Relaxed structures: Cs2Cu2ZrTe4

In Cs2Cu2ZrTe4, every Zr atom was replaced by Sn or Hf. Each began in the structure of Cs2Cu2ZrTe4, and the atoms and the lattice relaxed within its symmetry.

Cs2Cu2ZrTe4 (C222), relaxed in HSE06 (VASP):
{"group": "C222", "cell": {"a": 6.287, "b": 15.721, "c": 6.337}, "sites": [["Cs", "4k", 0.25, 0.25, 0.245], ["Cu", "2a", 0, 0, 0], ["Cu", "2b", 0, 0.5, 0], ["Te", "8l", 0.249, 0.4017, 0.7573], ["Zr", "2c", 0, 0.5, 0.5]]}

Cs2Cu2ZrTe4 (C222), relaxed in PBEsol (VASP):
{"group": "C222", "cell": {"a": 6.157, "b": 15.39, "c": 6.226}, "sites": [["Cs", "4k", 0.25, 0.25, 0.2467], ["Cu", "2a", 0, 0, 0], ["Cu", "2b", 0, 0.5, 0], ["Te", "8l", 0.2461, 0.1, 0.7615], ["Zr", "2c", 0, 0.5, 0.5]]}

Cs2Cu2ZrTe4 (C222), relaxed in r2SCAN (VASP):
{"group": "C222", "cell": {"a": 6.255, "b": 15.749, "c": 6.325}, "sites": [["Cs", "4k", 0.25, 0.25, 0.247], ["Cu", "2a", 0, 0, 0], ["Cu", "2b", 0, 0.5, 0], ["Te", "8l", 0.2488, 0.0979, 0.761], ["Zr", "2c", 0, 0.5, 0.5]]}

Cs2Cu2SnTe4 (C222), relaxed in PBEsol (VASP):
{"group": "C222", "cell": {"a": 5.984, "b": 15.453, "c": 6.384}, "sites": [["Cs", "4k", 0.25, 0.25, 0.2587], ["Cu", "2a", 0, 0, 0], ["Cu", "2b", 0, 0.5, 0], ["Sn", "2c", 0, 0.5, 0.5], ["Te", "8l", 0.2415, 0.1024, 0.7663]]}

Cs2Cu2SnTe4 (C222), relaxed in r2SCAN (VASP):
{"group": "C222", "cell": {"a": 6.057, "b": 15.824, "c": 6.495}, "sites": [["Cs", "4k", 0.25, 0.25, 0.2564], ["Cu", "2a", 0, 0, 0], ["Cu", "2b", 0, 0.5, 0], ["Sn", "2c", 0, 0.5, 0.5], ["Te", "8l", 0.2449, 0.0996, 0.7634]]}

Cs2Cu2HfTe4 (C222), relaxed in PBEsol (VASP):
{"group": "C222", "cell": {"a": 6.139, "b": 15.423, "c": 6.182}, "sites": [["Cs", "4k", 0.25, 0.25, 0.2454], ["Cu", "2a", 0, 0, 0], ["Cu", "2b", 0, 0.5, 0], ["Hf", "2c", 0, 0.5, 0.5], ["Te", "8l", 0.2463, 0.0998, 0.7582]]}

Cs2Cu2HfTe4 (C222), relaxed in r2SCAN (VASP):
{"group": "C222", "cell": {"a": 6.239, "b": 15.764, "c": 6.274}, "sites": [["Cs", "4k", 0.25, 0.25, 0.2456], ["Cu", "2a", 0, 0, 0], ["Cu", "2b", 0, 0.5, 0], ["Hf", "2c", 0, 0.5, 0.5], ["Te", "8l", 0.2493, 0.0976, 0.7572]]}
